Relaxed structures from a DFT study of the etch step (*C)3Si(OH) + HF(g) + HF(g) → (*C)2SiF(OH) + *CH + HF(g) (HF breaking the Si-C back bond, with a second HF as the proton's relay) on 4H-SiC(0001), with one OH on each top Si atom

They can include metastable forms, forms that only their symmetry keeps from distorting, and reference structures, such as a clean host or a free molecule. Many lattices were held, and may come from another functional. Learned potentials proposed many of the starting structures, and made any amorphous part.

A slab (48 C, 2 F, 26 H, 12 O and 48 Si atoms), relaxed in r2SCAN+rVV10 with the first 36 atoms held:
136
Lattice="10.6518 0 0 -5.3259 9.2248 0 0 0 27.5" pbc="T T F"
H 0 0 6
H 5.326 0 6
H 2.663 1.538 6
H 7.989 1.538 6
H 0 3.075 6
H 5.326 3.075 6
H -2.663 4.613 6
H 2.663 4.613 6
H 0 6.15 6
H 5.326 6.15 6
H -2.663 7.688 6
H 2.663 7.688 6
C 0 0 7.098
C 5.326 0 7.098
C 2.663 1.537 7.098
C 7.989 1.537 7.098
C 0 3.075 7.098
C 5.326 3.075 7.098
C -2.663 4.612 7.098
C 2.663 4.612 7.098
C 0 6.15 7.098
C 5.326 6.15 7.098
C -2.663 7.687 7.098
C 2.663 7.687 7.098
Si 3.551 0 7.729
Si 8.877 0 7.729
Si 0.888 1.537 7.729
Si 6.214 1.537 7.729
Si -1.775 3.075 7.729
Si 3.551 3.075 7.729
Si 0.888 4.612 7.729
Si 6.213 4.612 7.729
Si -1.775 6.15 7.729
Si 3.551 6.15 7.729
Si -4.438 7.687 7.729
Si 0.888 7.687 7.729
C 3.551 0.001 9.616
C 8.877 0.002 9.616
C 0.888 1.537 9.615
C 6.214 1.536 9.615
C -1.775 3.077 9.616
C 3.551 3.076 9.616
C 0.888 4.613 9.614
C 6.214 4.612 9.614
C -1.777 6.151 9.618
C 3.551 6.151 9.615
C -4.437 7.687 9.615
C 0.888 7.686 9.614
Si 0.002 -0.001 10.244
Si 2.662 1.538 10.245
Si 7.988 1.541 10.245
Si 0.001 3.075 10.244
Si 5.328 3.074 10.243
Si 2.662 4.614 10.243
Si 7.988 4.613 10.247
Si -0.001 6.149 10.244
Si 5.327 6.149 10.242
Si -2.663 7.69 10.246
Si 2.663 7.689 10.243
Si 0.001 9.223 10.243
C 2.663 1.54 12.128
C 7.989 1.544 12.128
C 0.003 3.073 12.124
C 5.328 3.072 12.126
C -2.665 4.614 12.132
C 2.662 4.617 12.123
C -0.001 6.148 12.126
C 5.328 6.147 12.122
C -2.663 7.694 12.132
C 2.663 7.691 12.123
C -5.324 9.221 12.126
C 0.002 9.22 12.124
Si 1.775 0.007 12.769
Si 7.104 0.007 12.761
Si -0.886 1.535 12.755
Si 4.44 1.531 12.755
Si 1.778 3.081 12.763
Si 7.1 3.078 12.774
Si -0.887 4.608 12.762
Si 4.437 4.61 12.753
Si -3.549 6.156 12.763
Si 1.774 6.156 12.758
Si -0.887 7.684 12.765
Si 4.438 7.68 12.754
C -0.879 1.525 14.635
C 4.447 1.521 14.637
C -0.883 4.597 14.648
C 4.441 4.603 14.638
C 1.778 6.166 14.647
C 4.443 7.667 14.643
C 1.777 0.016 14.678
C 7.112 0.017 14.651
C 1.786 3.089 14.655
C 7.101 3.085 14.686
C -3.544 6.164 14.653
C -0.882 7.676 14.657
Si 5.319 3.062 15.246
Si 5.322 9.209 15.24
Si 8.014 1.549 15.287
Si 2.684 1.557 15.27
Si 0.015 3.057 15.261
Si -2.646 4.631 15.27
Si 2.674 4.634 15.261
Si 0.012 6.131 15.265
Si 5.339 6.128 15.255
Si -2.648 7.698 15.272
Si 2.672 7.702 15.252
Si 0.02 9.21 15.261
O 2.926 1.609 16.897
O 8.253 1.555 16.903
O 0.121 2.994 16.896
O 5.224 3.014 16.91
O -2.522 4.689 16.914
O 2.796 4.713 16.903
O 5.452 6.048 16.904
O 0.137 6.059 16.908
O -2.516 7.733 16.918
O 2.805 7.774 16.903
O 5.312 9.073 16.91
O 0.167 9.152 16.904
H 4.378 2.58 17.18
H 4.464 8.683 17.217
H -0.689 2.682 17.332
H 1.976 4.998 17.339
H -0.659 5.714 17.343
H 4.647 5.703 17.326
H 2.011 8.127 17.337
H 7.349 5.039 17.37
H -3.338 7.863 17.409
H -0.64 8.881 17.369
H 2.207 1.623 17.563
H 7.621 1.859 17.587
H 0.616 0.597 18.078
H 6.116 2.85 18.087
F 1.15 1.011 18.772
F 6.758 2.625 18.785

A slab (48 C, 2 F, 26 H, 12 O and 48 Si atoms), relaxed in r2SCAN+rVV10 with the first 36 atoms held:
136
Lattice="10.6518 0 0 -5.3259 9.2248 0 0 0 27.5" pbc="T T F"
H 0 0 6
H 5.326 0 6
H 2.663 1.538 6
H 7.989 1.538 6
H 0 3.075 6
H 5.326 3.075 6
H -2.663 4.613 6
H 2.663 4.613 6
H 0 6.15 6
H 5.326 6.15 6
H -2.663 7.688 6
H 2.663 7.688 6
C 0 0 7.098
C 5.326 0 7.098
C 2.663 1.537 7.098
C 7.989 1.537 7.098
C 0 3.075 7.098
C 5.326 3.075 7.098
C -2.663 4.612 7.098
C 2.663 4.612 7.098
C 0 6.15 7.098
C 5.326 6.15 7.098
C -2.663 7.687 7.098
C 2.663 7.687 7.098
Si 3.551 0 7.729
Si 8.877 0 7.729
Si 0.888 1.537 7.729
Si 6.214 1.537 7.729
Si -1.775 3.075 7.729
Si 3.551 3.075 7.729
Si 0.888 4.612 7.729
Si 6.213 4.612 7.729
Si -1.775 6.15 7.729
Si 3.551 6.15 7.729
Si -4.438 7.687 7.729
Si 0.888 7.687 7.729
C 3.551 0.002 9.614
C 8.877 0.001 9.614
C 0.886 1.539 9.617
C 6.214 1.535 9.614
C -1.776 3.077 9.616
C 3.551 3.076 9.613
C 0.887 4.612 9.616
C 6.215 4.612 9.616
C -1.775 6.151 9.616
C 3.551 6.151 9.614
C -4.437 7.688 9.615
C 0.887 7.685 9.616
Si 0 0 10.245
Si 2.662 1.54 10.243
Si 7.99 1.538 10.244
Si -0.002 3.076 10.249
Si 5.326 3.072 10.24
Si -2.661 4.614 10.247
Si 2.663 4.614 10.241
Si -0.002 6.146 10.248
Si 5.326 6.15 10.241
Si -2.662 7.69 10.244
Si 2.663 7.689 10.243
Si 0 9.222 10.244
C 2.662 1.543 12.124
C 7.991 1.54 12.125
C -0.002 3.076 12.137
C 5.326 3.069 12.119
C -2.661 4.617 12.133
C 2.664 4.616 12.12
C -0.001 6.143 12.134
C 5.326 6.148 12.122
C -2.661 7.693 12.126
C 2.664 7.692 12.123
C -5.325 9.223 12.127
C 0 9.219 12.125
Si 1.776 0.007 12.762
Si 7.101 0.005 12.76
Si 4.437 1.53 12.756
Si 9.765 1.533 12.767
Si 1.777 3.083 12.762
Si 7.099 3.077 12.755
Si -0.889 4.609 12.782
Si 4.439 4.605 12.751
Si -3.551 6.159 12.754
Si 1.779 6.155 12.757
Si -0.885 7.681 12.766
Si 4.438 7.684 12.757
C 7.106 0.016 14.649
C 4.442 1.519 14.642
C 1.781 3.094 14.649
C 7.102 3.085 14.643
C 4.447 4.595 14.636
C -3.548 6.17 14.643
C 1.786 6.165 14.639
C 4.445 7.674 14.648
C 1.783 0.017 14.653
C 9.771 1.522 14.658
C -0.89 4.601 14.706
C -0.879 7.67 14.66
Si 7.974 4.626 15.243
Si 5.331 6.132 15.241
Si 2.676 1.559 15.261
Si 8.001 1.553 15.265
Si 0.018 3.047 15.288
Si 5.331 3.051 15.254
Si 2.682 4.633 15.253
Si 0.03 6.143 15.285
Si -2.649 7.708 15.262
Si 2.677 7.706 15.258
Si -5.311 9.207 15.266
Si 0.013 9.21 15.263
O 2.794 1.632 16.907
O 8.119 1.627 16.902
O 0.192 2.993 16.921
O 5.416 2.987 16.901
O 2.817 4.717 16.898
O 7.835 4.701 16.92
O 5.451 6.03 16.896
O 0.279 6.135 16.91
O -2.54 7.759 16.91
O 2.805 7.779 16.902
O -5.191 9.135 16.911
O 0.116 9.159 16.911
H 6.964 5.103 17.166
H 2.003 2.013 17.326
H 4.613 2.615 17.304
H 2.028 5.106 17.313
H 4.643 5.672 17.306
H -3.334 8.117 17.34
H 1.986 8.066 17.337
H -0.694 8.835 17.337
H 7.32 1.925 17.363
H 4.644 8.852 17.353
H -0.483 2.577 17.485
H -0.391 5.892 17.57
H -2 4.884 17.993
F -1.38 5.07 18.782
H -1.083 3.577 19.311
F -0.979 2.64 19.385

A slab (48 C, 2 F, 26 H, 12 O and 48 Si atoms), relaxed in r2SCAN+rVV10 with the first 36 atoms held:
136
Lattice="10.6518 0 0 -5.3259 9.2248 0 0 0 27.5" pbc="T T F"
H 0 0 6
H 5.326 0 6
H 2.663 1.538 6
H 7.989 1.538 6
H 0 3.075 6
H 5.326 3.075 6
H -2.663 4.613 6
H 2.663 4.613 6
H 0 6.15 6
H 5.326 6.15 6
H -2.663 7.688 6
H 2.663 7.688 6
C 0 0 7.098
C 5.326 0 7.098
C 2.663 1.537 7.098
C 7.989 1.537 7.098
C 0 3.075 7.098
C 5.326 3.075 7.098
C -2.663 4.612 7.098
C 2.663 4.612 7.098
C 0 6.15 7.098
C 5.326 6.15 7.098
C -2.663 7.687 7.098
C 2.663 7.687 7.098
Si 3.551 0 7.729
Si 8.877 0 7.729
Si 0.888 1.537 7.729
Si 6.214 1.537 7.729
Si -1.775 3.075 7.729
Si 3.551 3.075 7.729
Si 0.888 4.612 7.729
Si 6.213 4.612 7.729
Si -1.775 6.15 7.729
Si 3.551 6.15 7.729
Si -4.438 7.687 7.729
Si 0.888 7.687 7.729
C 3.552 -0.001 9.616
C 8.875 0.002 9.614
C 0.888 1.537 9.614
C 6.213 1.538 9.616
C -1.776 3.076 9.616
C 3.551 3.075 9.613
C 0.888 4.612 9.615
C 6.214 4.612 9.617
C -1.776 6.15 9.614
C 3.553 6.15 9.616
C -4.439 7.687 9.616
C 0.888 7.687 9.615
Si 5.328 0 10.245
Si 10.65 0.001 10.242
Si 2.664 1.538 10.241
Si 7.988 1.539 10.245
Si 0 3.074 10.243
Si 5.325 3.075 10.245
Si -2.663 4.613 10.247
Si 2.664 4.613 10.242
Si -0.001 6.15 10.243
Si 5.328 6.149 10.247
Si -2.664 7.686 10.243
Si 2.664 7.688 10.243
C 5.33 0 12.128
C 10.648 0 12.122
C 2.665 1.538 12.122
C 7.986 1.541 12.128
C 0 3.072 12.125
C 5.323 3.075 12.129
C -2.661 4.613 12.132
C 2.663 4.613 12.122
C -0.003 6.149 12.123
C 5.331 6.147 12.132
C -2.664 7.687 12.126
C 2.665 7.688 12.123
Si 1.771 0.003 12.75
Si 7.107 0 12.765
Si 4.44 1.534 12.762
Si 9.76 1.536 12.761
Si 1.776 3.076 12.753
Si 7.097 3.078 12.764
Si -0.884 4.609 12.763
Si 4.435 4.612 12.765
Si -3.546 6.15 12.771
Si 1.774 6.151 12.753
Si -0.888 7.689 12.757
Si 4.44 7.685 12.759
C 1.767 0.007 14.632
C 1.779 3.075 14.642
C 1.768 6.151 14.633
C -0.892 7.69 14.646
C 4.44 7.679 14.645
C 7.115 0 14.661
C 4.442 1.525 14.658
C 9.755 1.531 14.654
C 7.091 3.086 14.653
C -0.875 4.6 14.657
C 4.431 4.612 14.66
C -3.54 6.15 14.681
Si 2.666 1.537 15.241
Si -2.668 7.704 15.246
Si 7.979 1.549 15.275
Si 0.011 3.052 15.255
Si 5.319 3.072 15.268
Si -2.645 4.603 15.274
Si 2.654 4.62 15.259
Si -0.004 6.148 15.254
Si 5.321 6.152 15.266
Si 2.662 7.678 15.266
Si 0.015 9.21 15.266
Si 5.316 9.217 15.266
O -0.007 0.044 16.908
O 2.731 1.502 16.904
O 7.933 1.586 16.928
O 0.154 2.979 16.906
O 5.376 3.073 16.916
O 7.966 4.497 16.913
O 2.687 4.642 16.911
O -0.064 6.069 16.897
O 5.248 6.292 16.909
O 2.62 7.698 16.909
O -2.674 7.798 16.92
O 0.016 9.086 16.913
H -2.506 8.711 17.229
H 6.118 0.259 17.337
H 1.898 1.8 17.308
H 7.572 2.418 17.277
H 4.54 2.832 17.343
H 1.814 4.591 17.329
H 0.061 6.921 17.344
H 2.993 6.904 17.32
H 5.173 8.42 17.348
H -0.555 2.507 17.367
H 5.65 5.59 17.44
H -1.944 4.82 17.457
H -3.171 7.063 18.112
F -3.433 6.658 18.969
F -1.524 5.067 19.317
H -2.262 5.664 19.339

A slab (48 C, 1 F, 25 H, 12 O and 48 Si atoms), relaxed in r2SCAN+rVV10 with the first 36 atoms held:
134
Lattice="10.6518 0 0 -5.3259 9.2248 0 0 0 27.5" pbc="T T F"
H 0 0 6
H 5.326 0 6
H 2.663 1.538 6
H 7.989 1.538 6
H 0 3.075 6
H 5.326 3.075 6
H -2.663 4.613 6
H 2.663 4.613 6
H 0 6.15 6
H 5.326 6.15 6
H -2.663 7.688 6
H 2.663 7.688 6
C 0 0 7.098
C 5.326 0 7.098
C 2.663 1.537 7.098
C 7.989 1.537 7.098
C 0 3.075 7.098
C 5.326 3.075 7.098
C -2.663 4.612 7.098
C 2.663 4.612 7.098
C 0 6.15 7.098
C 5.326 6.15 7.098
C -2.663 7.687 7.098
C 2.663 7.687 7.098
Si 3.551 0 7.729
Si 8.877 0 7.729
Si 0.888 1.537 7.729
Si 6.214 1.537 7.729
Si -1.775 3.075 7.729
Si 3.551 3.075 7.729
Si 0.888 4.612 7.729
Si 6.213 4.612 7.729
Si -1.775 6.15 7.729
Si 3.551 6.15 7.729
Si -4.438 7.687 7.729
Si 0.888 7.687 7.729
C 0.881 1.547 9.618
C 6.212 1.533 9.607
C -1.778 3.08 9.619
C 3.544 3.075 9.599
C 0.887 4.619 9.62
C 6.218 4.612 9.62
C -1.778 6.149 9.629
C 3.563 6.149 9.616
C -4.432 7.69 9.621
C 0.887 7.682 9.62
C -1.779 9.222 9.621
C 3.555 9.219 9.598
Si -0.001 0.003 10.237
Si 2.658 1.542 10.235
Si 7.994 1.527 10.218
Si 5.314 3.072 10.219
Si 2.668 4.614 10.235
Si 2.67 7.686 10.233
Si -0.002 9.221 10.245
Si -0.007 3.09 10.256
Si -2.662 4.614 10.271
Si -0.006 6.148 10.266
Si 5.342 6.151 10.256
Si -2.662 7.684 10.268
C -0.003 0.007 12.113
C 2.654 1.549 12.11
C 7.998 1.513 12.079
C -0.011 3.102 12.15
C 5.3 3.066 12.081
C 2.674 4.617 12.108
C 2.676 7.685 12.104
C -0.001 9.222 12.127
C 7.978 4.596 12.182
C -0.009 6.149 12.166
C 5.355 6.151 12.15
C -2.66 7.684 12.172
Si 1.767 0.024 12.746
Si -0.889 1.55 12.746
Si 4.425 1.534 12.744
Si 7.066 3.011 12.682
Si 4.451 4.612 12.745
Si 1.793 6.155 12.737
Si 1.783 9.216 12.739
Si 1.773 3.095 12.753
Si -3.528 6.138 12.85
Si -0.88 7.697 12.804
Si 4.451 7.687 12.752
Si -0.911 4.625 12.852
C 6.998 2.889 14.52
C 1.752 0.088 14.62
C 4.411 1.526 14.633
C -0.885 1.574 14.629
C 1.779 3.128 14.633
C 4.479 4.618 14.629
C 1.849 6.177 14.597
C 4.478 7.695 14.634
C 1.792 9.206 14.621
H 7.524 3.821 14.653
C -0.869 7.714 14.726
C -0.865 4.677 14.811
C -3.5 6.214 14.805
Si -0.007 0.032 15.23
Si 7.998 1.496 15.236
Si 2.649 1.599 15.248
Si 5.291 3.043 15.223
Si 2.708 4.644 15.237
Si 2.718 7.705 15.231
Si 5.354 0.026 15.281
Si 0.014 3.098 15.302
Si 0.145 6.21 15.307
Si 5.349 6.152 15.304
Si -2.672 7.85 15.291
Si -2.369 5.13 15.869
F 7.586 3.97 16.748
O 7.998 1.398 16.878
O 2.561 1.653 16.895
O 5.173 2.907 16.874
O -0.016 3.055 16.949
O 2.79 4.71 16.885
O 5.341 6.05 16.948
O 0.579 6.233 16.909
O 2.892 7.75 16.875
O -2.773 8.113 16.93
O -5.257 9.216 16.886
O 0.091 9.223 16.922
H 2.002 5.181 17.23
O -1.845 5.922 17.202
H -3.578 8.594 17.21
H 5.705 0.835 17.317
H 8.57 2.045 17.313
H 3.264 2.188 17.296
H 0.67 2.485 17.334
H 4.453 5.859 17.3
H 2.058 7.91 17.342
H 4.599 8.816 17.279
H 5.584 3.632 17.363
H -0.231 6.125 17.45
H -2.291 6.795 17.416

A slab (48 C, 1 F, 25 H, 12 O and 48 Si atoms), relaxed in r2SCAN+rVV10 with the first 36 atoms held:
134
Lattice="10.6518 0 0 -5.3259 9.2248 0 0 0 27.5" pbc="T T F"
H 0 0 6
H 5.326 0 6
H 2.663 1.538 6
H 7.989 1.538 6
H 0 3.075 6
H 5.326 3.075 6
H -2.663 4.613 6
H 2.663 4.613 6
H 0 6.15 6
H 5.326 6.15 6
H -2.663 7.688 6
H 2.663 7.688 6
C 0 0 7.098
C 5.326 0 7.098
C 2.663 1.537 7.098
C 7.989 1.537 7.098
C 0 3.075 7.098
C 5.326 3.075 7.098
C -2.663 4.612 7.098
C 2.663 4.612 7.098
C 0 6.15 7.098
C 5.326 6.15 7.098
C -2.663 7.687 7.098
C 2.663 7.687 7.098
Si 3.551 0 7.729
Si 8.877 0 7.729
Si 0.888 1.537 7.729
Si 6.214 1.537 7.729
Si -1.775 3.075 7.729
Si 3.551 3.075 7.729
Si 0.888 4.612 7.729
Si 6.213 4.612 7.729
Si -1.775 6.15 7.729
Si 3.551 6.15 7.729
Si -4.438 7.687 7.729
Si 0.888 7.687 7.729
C 0.88 1.548 9.618
C 6.212 1.534 9.607
C -1.779 3.079 9.62
C 3.545 3.075 9.598
C 0.887 4.618 9.62
C 6.219 4.613 9.62
C -1.778 6.148 9.629
C 3.563 6.149 9.616
C -4.433 7.691 9.621
C 0.887 7.682 9.619
C -1.779 9.222 9.619
C 3.555 9.219 9.599
Si -0.001 0.005 10.238
Si 2.658 1.542 10.233
Si 7.994 1.526 10.221
Si 5.315 3.074 10.22
Si 2.668 4.613 10.234
Si 2.67 7.685 10.233
Si -0.002 9.221 10.242
Si -0.008 3.09 10.257
Si -2.663 4.613 10.272
Si -0.006 6.148 10.264
Si 5.342 6.152 10.257
Si -2.663 7.684 10.266
C -0.003 0.011 12.116
C 2.654 1.548 12.106
C 7.996 1.51 12.083
C 5.301 3.07 12.08
C 2.673 4.614 12.108
C 2.677 7.683 12.105
C -0.002 9.223 12.122
C -0.012 3.102 12.152
C 7.979 4.594 12.185
C -0.008 6.149 12.162
C 5.355 6.154 12.153
C -2.662 7.683 12.169
Si 1.768 0.024 12.743
Si 4.427 1.538 12.738
Si 7.065 3.009 12.688
Si 4.45 4.616 12.748
Si 1.794 6.151 12.735
Si 1.779 9.21 12.74
Si -0.893 1.553 12.753
Si 1.772 3.09 12.752
Si -0.881 7.697 12.794
Si 4.452 7.692 12.754
Si -0.909 4.627 12.853
Si -3.527 6.137 12.851
C 6.997 2.881 14.525
C 1.754 0.087 14.62
C 4.413 1.537 14.619
C -0.894 1.578 14.641
C 1.774 3.121 14.628
C 4.476 4.629 14.632
C 1.85 6.168 14.598
C 4.48 7.708 14.641
C 1.786 9.191 14.624
H 7.544 3.8 14.664
C -0.87 7.719 14.712
C -0.86 4.685 14.81
C -3.498 6.214 14.807
Si -0.004 0.045 15.231
Si 7.992 1.488 15.25
Si 2.654 1.601 15.244
Si 5.292 3.053 15.238
Si 2.703 4.63 15.231
Si 2.719 7.691 15.23
Si 5.351 0.04 15.258
Si 0.005 3.101 15.312
Si 0.143 6.217 15.296
Si 5.35 6.162 15.304
Si -2.668 7.848 15.278
Si -2.368 5.123 15.875
F 7.569 3.987 16.745
O 0.076 0.054 16.894
O 5.47 0.119 16.905
O 8.09 1.388 16.882
O 2.651 1.618 16.893
O 5.181 2.977 16.875
O 2.751 4.606 16.886
O 0.572 6.255 16.909
O 2.873 7.662 16.88
O -2.728 8.149 16.922
O 0.001 3.107 16.951
O 5.362 6.095 16.951
H 2.817 2.508 17.248
O -1.839 5.931 17.201
H -3.525 8.636 17.211
H 4.706 0.541 17.329
H 7.25 1.132 17.296
H 5.493 3.769 17.33
H 1.926 4.977 17.252
H 4.479 6.173 17.343
H 2.033 7.426 17.31
H 4.565 9.016 17.313
H 0.028 2.235 17.368
H -0.251 6.147 17.436
H -2.291 6.794 17.418

A slab (48 C, 1 F, 25 H, 12 O and 48 Si atoms), relaxed in r2SCAN+rVV10 with the first 36 atoms held:
134
Lattice="10.6518 0 0 -5.3259 9.2248 0 0 0 27.5" pbc="T T F"
H 0 0 6
H 5.326 0 6
H 2.663 1.538 6
H 7.989 1.538 6
H 0 3.075 6
H 5.326 3.075 6
H -2.663 4.613 6
H 2.663 4.613 6
H 0 6.15 6
H 5.326 6.15 6
H -2.663 7.688 6
H 2.663 7.688 6
C 0 0 7.098
C 5.326 0 7.098
C 2.663 1.537 7.098
C 7.989 1.537 7.098
C 0 3.075 7.098
C 5.326 3.075 7.098
C -2.663 4.612 7.098
C 2.663 4.612 7.098
C 0 6.15 7.098
C 5.326 6.15 7.098
C -2.663 7.687 7.098
C 2.663 7.687 7.098
Si 3.551 0 7.729
Si 8.877 0 7.729
Si 0.888 1.537 7.729
Si 6.214 1.537 7.729
Si -1.775 3.075 7.729
Si 3.551 3.075 7.729
Si 0.888 4.612 7.729
Si 6.213 4.612 7.729
Si -1.775 6.15 7.729
Si 3.551 6.15 7.729
Si -4.438 7.687 7.729
Si 0.888 7.687 7.729
C 3.555 0.006 9.599
C 8.873 0.003 9.619
C 0.887 1.543 9.619
C 6.219 1.534 9.621
C 3.563 3.077 9.616
C 8.874 3.077 9.629
C 0.887 4.607 9.62
C 6.219 4.612 9.62
C -1.778 6.146 9.62
C 3.544 6.15 9.599
C -4.44 7.692 9.607
C 0.881 7.678 9.618
Si -0.002 0.004 10.242
Si 2.67 1.54 10.233
Si 2.668 4.612 10.235
Si 5.315 6.152 10.22
Si -2.658 7.699 10.221
Si 2.658 7.683 10.234
Si -0.002 9.22 10.238
Si 7.989 1.541 10.266
Si -0.006 3.077 10.264
Si 5.342 3.073 10.257
Si -2.662 4.612 10.272
Si -0.007 6.135 10.258
C -0.001 0.003 12.123
C 2.677 1.542 12.105
C 2.673 4.612 12.108
C 5.301 6.156 12.08
C -2.655 7.715 12.083
C 2.654 7.677 12.107
C -0.004 9.214 12.116
C 7.99 1.542 12.168
C -0.007 3.077 12.162
C 5.355 3.071 12.153
C -2.673 4.631 12.185
C -0.012 6.124 12.153
Si 1.78 0.015 12.74
Si 1.795 3.074 12.735
Si 4.45 4.61 12.747
Si -3.587 6.216 12.687
Si 4.427 7.688 12.738
Si 1.767 9.202 12.743
Si -0.881 1.529 12.794
Si 4.453 1.534 12.754
Si 1.772 6.135 12.753
Si -0.893 7.673 12.754
Si 7.125 3.088 12.851
Si -0.909 4.598 12.853
C -3.654 6.345 14.524
C 1.786 0.036 14.623
C 4.48 1.518 14.641
C 1.851 3.059 14.598
C 4.476 4.598 14.631
C 1.773 6.106 14.631
C -0.894 7.648 14.642
C 4.413 7.689 14.619
C 1.754 9.14 14.619
C -0.871 1.508 14.712
H -3.107 5.426 14.665
C 7.153 3.011 14.807
C -0.861 4.54 14.81
Si 2.719 1.535 15.23
Si 2.704 4.596 15.231
Si 5.294 6.173 15.237
Si 2.654 7.626 15.244
Si -2.66 7.738 15.25
Si -0.004 9.182 15.232
Si 7.984 1.378 15.279
Si 0.143 3.008 15.296
Si 5.35 3.064 15.304
Si 0.004 6.125 15.313
Si -5.302 9.186 15.258
Si -2.368 4.103 15.875
F 7.569 5.239 16.745
O 7.923 1.078 16.922
O 2.873 1.558 16.879
O 0.573 2.973 16.909
O 2.754 4.612 16.887
O 5.183 6.254 16.874
O 2.652 7.611 16.893
O -2.567 7.836 16.882
O -5.182 9.111 16.905
O 0.076 9.176 16.895
O 5.362 3.135 16.95
O -0.003 6.121 16.952
H 7.127 0.59 17.211
O -1.839 3.296 17.202
H 4.573 0.243 17.311
H 2.032 1.783 17.314
H 4.475 3.112 17.341
H 1.93 4.235 17.25
H 5.527 5.477 17.333
H 2.819 6.723 17.251
H -3.405 8.101 17.292
H 4.706 8.692 17.331
H 8.361 2.434 17.42
H -0.251 3.084 17.436
H 0.004 6.993 17.369

A slab (48 C, 1 F, 25 H, 12 O and 48 Si atoms), relaxed in r2SCAN+rVV10 with the first 36 atoms held:
134
Lattice="10.6518 0 0 -5.3259 9.2248 0 0 0 27.5" pbc="T T F"
H 0 0 6
H 5.326 0 6
H 2.663 1.538 6
H 7.989 1.538 6
H 0 3.075 6
H 5.326 3.075 6
H -2.663 4.613 6
H 2.663 4.613 6
H 0 6.15 6
H 5.326 6.15 6
H -2.663 7.688 6
H 2.663 7.688 6
C 0 0 7.098
C 5.326 0 7.098
C 2.663 1.537 7.098
C 7.989 1.537 7.098
C 0 3.075 7.098
C 5.326 3.075 7.098
C -2.663 4.612 7.098
C 2.663 4.612 7.098
C 0 6.15 7.098
C 5.326 6.15 7.098
C -2.663 7.687 7.098
C 2.663 7.687 7.098
Si 3.551 0 7.729
Si 8.877 0 7.729
Si 0.888 1.537 7.729
Si 6.214 1.537 7.729
Si -1.775 3.075 7.729
Si 3.551 3.075 7.729
Si 0.888 4.612 7.729
Si 6.213 4.612 7.729
Si -1.775 6.15 7.729
Si 3.551 6.15 7.729
Si -4.438 7.687 7.729
Si 0.888 7.687 7.729
C 3.554 0.005 9.599
C 8.873 0.002 9.62
C 0.886 1.543 9.619
C 6.219 1.536 9.62
C -1.777 3.078 9.629
C 3.562 3.076 9.617
C 0.888 4.608 9.62
C 6.218 4.614 9.62
C -1.778 6.146 9.621
C 3.544 6.149 9.599
C -4.44 7.692 9.607
C 0.88 7.678 9.618
Si -0.001 0.004 10.242
Si 2.669 1.538 10.233
Si 2.669 4.612 10.237
Si 5.315 6.153 10.221
Si -2.658 7.698 10.222
Si 2.658 7.681 10.234
Si -0.002 9.222 10.236
Si 7.989 1.541 10.263
Si -0.005 3.079 10.263
Si 5.342 3.075 10.257
Si -2.663 4.612 10.272
Si -0.007 6.136 10.259
C 0 0.004 12.123
C 2.676 1.538 12.105
C 2.676 4.609 12.112
C 5.3 6.16 12.083
C -2.655 7.712 12.084
C 2.653 7.673 12.108
C -0.004 9.218 12.111
C 7.991 1.541 12.162
C -0.006 3.081 12.161
C 5.355 3.075 12.152
C 7.977 4.63 12.185
C -0.012 6.126 12.156
Si 1.78 0.01 12.742
Si 1.797 3.07 12.738
Si 7.063 6.214 12.689
Si 4.424 7.693 12.741
Si 1.767 9.201 12.736
Si -0.879 1.533 12.787
Si 4.451 1.539 12.752
Si 7.125 3.083 12.847
Si 4.454 4.615 12.754
Si 1.771 6.129 12.756
Si -0.891 7.68 12.751
Si -0.911 4.601 12.853
C -3.656 6.337 14.528
C 1.79 0.017 14.63
C 4.478 1.53 14.632
C 1.857 3.047 14.599
C 4.485 4.61 14.64
C 1.776 6.092 14.642
C -0.886 7.663 14.642
C 4.412 7.702 14.626
C 1.758 9.137 14.607
C -0.864 1.519 14.697
H 7.524 5.407 14.663
C 7.155 3 14.802
C -0.862 4.549 14.811
Si 2.722 1.518 15.237
Si 2.716 4.577 15.244
Si 2.657 7.62 15.234
Si -2.652 7.72 15.245
Si 0.004 9.205 15.229
Si 7.996 1.373 15.26
Si 0.151 3.019 15.297
Si 5.352 3.071 15.315
Si 0.011 6.136 15.302
Si 5.3 6.184 15.258
Si -5.298 9.204 15.259
Si 8.281 4.089 15.867
F 7.598 5.235 16.74
O 5.44 0.043 16.885
O 7.974 1.044 16.909
O 2.884 1.442 16.878
O 0.581 3.006 16.901
O 2.803 4.517 16.89
O 0.115 6.266 16.949
O 5.308 6.267 16.898
O 2.737 7.518 16.887
O -2.528 7.718 16.888
O -5.185 9.217 16.907
O 5.366 3.098 16.95
H 7.135 0.612 17.183
O -1.837 3.29 17.198
H 2.04 4.017 17.246
H 4.469 6.613 17.245
H 4.684 0.508 17.288
H 2.057 1.242 17.34
H 4.608 3.562 17.342
H -0.622 6.767 17.335
H 1.973 7.052 17.271
H -3.324 7.401 17.341
H 9.937 0.062 17.355
H 8.373 2.426 17.414
H -0.229 3.133 17.438
